Relaxed point defects in MgAl3B3O10 (P-1)

Each is one defect in a periodic cell, named by the atoms that it adds and removes. Nearby atoms may have rearranged, and its site needn't be the most stable one. Unless it was free, the lattice is the bulk crystal's, which may come from another functional.

One interstitial H atom (Al12B12HMg4O40, net moment 1 μB), relaxed in r2SCAN with the lattice free:
69
Lattice="-0.8314 7.9318 0.0891 3.8539 -3.2553 7.1859 14.0342 -11.2814 6.9387" pbc="T T T"
Mg 0.154 6.649 0.689
B 1.034 1.656 1.096
B 3.283 0.414 1.836
O 2.729 -0.966 1.992
O 1.061 2.377 2.414
O 5.033 -2.066 2.631
O 3.384 1.229 3.154
Al 2.691 3.003 3.179
O 1.816 4.658 3.184
Al 1.948 -1.633 3.609
O 5.691 -0.101 3.855
B 4.952 -1.381 3.994
Al 5.032 1.629 4.004
O 4.304 3.445 4.085
O 3.516 -1.12 4.497
Al 7.269 0.318 4.585
O 7.491 -5.655 4.661
O 5.55 -2.299 4.975
Al 2.814 0.57 5.012
B 9.932 -3.765 5.209
B 5.19 -3.679 5.244
O 9.656 -7.047 5.356
Al 9.708 -0.802 5.488
O 8.568 -3.667 5.713
O 4.388 1.123 5.655
B 7.629 -4.772 5.922
O 3.038 4.161 6.035
O 10.821 -4.462 6.139
O 6.272 -4.187 6.189
Mg 7.158 -2.148 6.234
O 12.047 -7.993 6.289
O 6.565 0.109 6.322
B 5.138 0.467 6.754
O 12.599 -5.778 7.023
Al 8.961 -7.251 7.062
O 8.191 -5.492 7.123
O 8.879 -1.089 7.1
O 4.51 -0.765 7.171
B 11.967 -7.029 7.466
O 10.528 -6.679 7.895
O 13.921 -10.638 8.03
Mg 9.921 -4.441 8
O 10.747 -2.422 8.036
O 5.048 1.419 7.959
O 6.218 -2.169 8.08
B 9.429 -1.818 8.301
O 8.484 -2.914 8.501
O 12.707 -7.687 8.568
Al 7.387 -5.804 8.759
B 11.848 -2.89 8.94
O 7.428 0.454 8.859
Al 14.284 -7.159 9.236
O 11.562 -4.29 9.234
H 14.851 -11.47 9.292
Al 9.82 -6.914 9.629
O 9.586 -0.929 9.558
O 13.572 -5.523 9.78
O 12.778 -10.035 10.118
Al 12.053 -8.213 10.213
B 12.143 -5.216 10.233
O 11.387 -6.488 10.366
Al 14.39 -9.602 11.049
O 15.297 -11.267 11.117
O 13.691 -7.834 11.075
O 12.065 -4.526 11.592
O 16.012 -8.973 11.795
O 14.405 -5.654 12.261
B 16.023 -8.213 13.091
Mg 16.965 -13.222 13.444
